Relaxed surfaces of MgHfO3 (R-3)

Miller indices refer to the conventional cell with roughly a = 5.3 Å, c = 14.3 Å. A slab's termination, or an adsorbate's site, needn't be the most stable one. Unless it was free, the lattice is the bulk crystal's, which may come from another functional.

A (0001) slab with F added as an adsorbate (1 F, 4 Hf, 4 Mg and 12 O atoms, net moment 1 μB), relaxed in r2SCAN with the first 11 atoms held:
21
Lattice="5.303 0 0 -2.6515 4.5925 0 0 0 23.8001" pbc="T T F"
Mg 0 0 6.851
O 1.866 0.086 7.145
O 4.296 1.573 7.145
O 1.793 2.934 7.145
Hf 0 3.062 8.007
Hf 2.651 1.531 8.497
O 0.83 1.668 9.432
O -1.622 3.04 9.432
O 0.792 4.477 9.432
Mg 0 0 10.362
Mg 0 3.062 10.938
O 1.621 0.037 11.841
O 4.484 1.354 11.85
O 1.891 3.184 11.83
Hf 2.672 1.573 12.76
Hf -2.546 4.577 13.293
O 0.798 4.536 13.956
O 1.03 1.486 14.138
O 3.517 2.922 14.108
Mg 0.017 2.972 14.899
F 0.765 4.144 16.136

A (0001) slab with F added as an adsorbate (1 F, 4 Hf, 4 Mg and 12 O atoms, net moment 1 μB), relaxed in r2SCAN with the first 11 atoms held:
21
Lattice="5.303 0 0 -2.6515 4.5925 0 0 0 23.8001" pbc="T T F"
Mg 0 0 6.851
O 1.866 0.086 7.145
O 4.296 1.573 7.145
O 1.793 2.934 7.145
Hf 0 3.062 8.007
Hf 2.651 1.531 8.497
O 0.83 1.668 9.432
O -1.622 3.04 9.432
O 0.792 4.477 9.432
Mg 0 0 10.362
Mg 0 3.062 10.938
O 4.51 1.358 11.789
O 1.845 3.208 11.821
O -1.096 4.568 11.881
Hf 2.692 1.52 12.587
Hf 2.627 4.547 13.39
O 0.791 1.837 13.886
O 3.43 0.14 14.03
O 3.347 2.796 14
Mg -0.299 3.346 14.759
F 1.022 0.148 15.375

A (0001) slab (4 Hf, 4 Mg and 12 O atoms), relaxed in r2SCAN with the first 11 atoms held:
20
Lattice="5.303 0 0 -2.6515 4.5925 0 0 0 23.8001" pbc="T T F"
Mg 0 0 6.851
O 1.866 0.086 7.145
O 4.296 1.573 7.145
O 1.793 2.934 7.145
Hf 0 3.062 8.007
Hf 2.651 1.531 8.497
O 0.83 1.668 9.432
O -1.622 3.04 9.432
O 0.792 4.477 9.432
Mg 0 0 10.362
Mg 0 3.062 10.938
O 1.624 0.018 11.867
O 4.475 1.394 11.866
O 1.856 3.174 11.868
Hf 2.654 1.529 12.801
Hf -2.649 4.591 13.292
O 3.513 0.127 14.152
O 1.009 1.485 14.154
O 3.437 2.974 14.154
Mg 0.002 3.06 14.449
